Relaxed point defects in SnTi3O8 (Cmmm)

Each is one defect in a periodic cell, named by the atoms that it adds and removes. Nearby atoms may have rearranged, and its site needn't be the most stable one. Unless it was free, the lattice is the bulk crystal's, which may come from another functional.

One Ti vacancy (O64Sn8Ti23), relaxed in r2SCAN:
95
Lattice="6.5607 -6.5597 -6.0391 0 13.1194 0 13.1215 0 0" pbc="T T T"
O 17.667 -6.533 -6.014
O 14.35 -3.374 -5.993
O 7.779 -3.285 -6.017
Sn 9.818 -3.308 -6.027
O 11.857 -3.333 -6.009
Sn 16.395 -3.301 -6.031
O 18.444 -3.343 -5.999
O 8.643 -0.009 -6.024
O 17.691 -0.011 -5.981
O 8.629 6.58 -6.009
Sn 13.197 6.565 -6.025
Sn 6.58 6.555 -5.942
Ti 10.043 6.546 -4.677
O 6.622 5.139 -4.579
Ti 13.159 -3.331 -4.507
Ti 6.602 -3.129 -4.491
O 9.85 -1.979 -4.46
O 16.367 -1.96 -4.476
O 6.57 -1.274 -4.462
O 13.125 -1.314 -4.48
Ti 9.79 -0.005 -4.509
O 6.56 1.293 -4.477
O 13.134 1.274 -4.525
O 16.371 1.946 -4.465
O 9.844 1.966 -4.455
Ti 13.077 3.194 -4.481
Ti 6.494 3.401 -4.525
O 9.795 4.608 -4.469
O 16.387 4.566 -4.474
O 13.065 5.227 -4.477
Ti 16.526 6.574 -4.473
O 9.792 -4.642 -4.446
O 16.407 -4.596 -4.434
Ti 16.31 0.022 -4.45
O 13.064 7.828 -4.43
O 6.601 7.902 -4.208
Ti 3.362 -3.252 -3.019
O 5.256 -3.185 -3.019
O 7.831 -3.196 -3.02
Ti 12.989 -0.121 -3.019
O 4.523 0.008 -3.019
O 8.58 0.01 -3.019
O 11.123 -0.011 -3.019
O 15.101 -0.01 -3.019
Ti 6.483 0.174 -3.019
O 7.832 3.236 -3.019
O 11.85 3.237 -3.019
O 5.245 3.262 -3.019
Ti 9.683 3.272 -3.019
O 14.378 3.253 -3.019
Ti 16.399 3.333 -3.019
O 4.471 6.508 -3.019
O 10.894 6.528 -3.019
Ti 13.272 6.467 -3.019
O 15.09 6.525 -3.019
O 7.245 7.381 -3.018
Ti 9.917 9.83 -3.019
O 11.812 9.823 -3.019
O 14.372 9.823 -3.019
O 6.602 7.903 -1.829
O 6.57 -1.274 -1.577
O 13.125 -1.313 -1.559
Ti 3.189 0.021 -1.589
O 6.56 1.292 -1.561
O 3.25 1.946 -1.573
O 9.844 1.966 -1.583
Ti 13.076 3.194 -1.558
O 3.266 4.566 -1.565
O 9.795 4.608 -1.569
O 13.065 5.227 -1.561
Ti 3.405 6.574 -1.566
O 13.064 7.828 -1.608
O 3.285 8.524 -1.604
O 9.792 8.477 -1.593
O 9.85 11.14 -1.579
O 3.245 11.16 -1.562
Ti 9.79 -0.005 -1.529
O 13.135 1.274 -1.514
Ti 6.494 3.4 -1.514
O 6.622 5.138 -1.46
Ti 13.159 9.789 -1.532
Ti 6.602 9.99 -1.548
Ti 10.043 6.546 -1.361
O 4.57 -0.011 -0.057
Sn 6.58 6.554 -0.097
O 8.643 -0.009 -0.014
Sn 0.076 6.565 -0.013
O 4.545 6.587 -0.025
O 8.629 6.581 -0.03
O 1.228 9.746 -0.046
Sn 3.273 9.819 -0.007
O 5.322 9.778 -0.039
O 7.779 9.834 -0.021
Sn 9.817 9.812 -0.011
O 11.857 9.787 -0.029
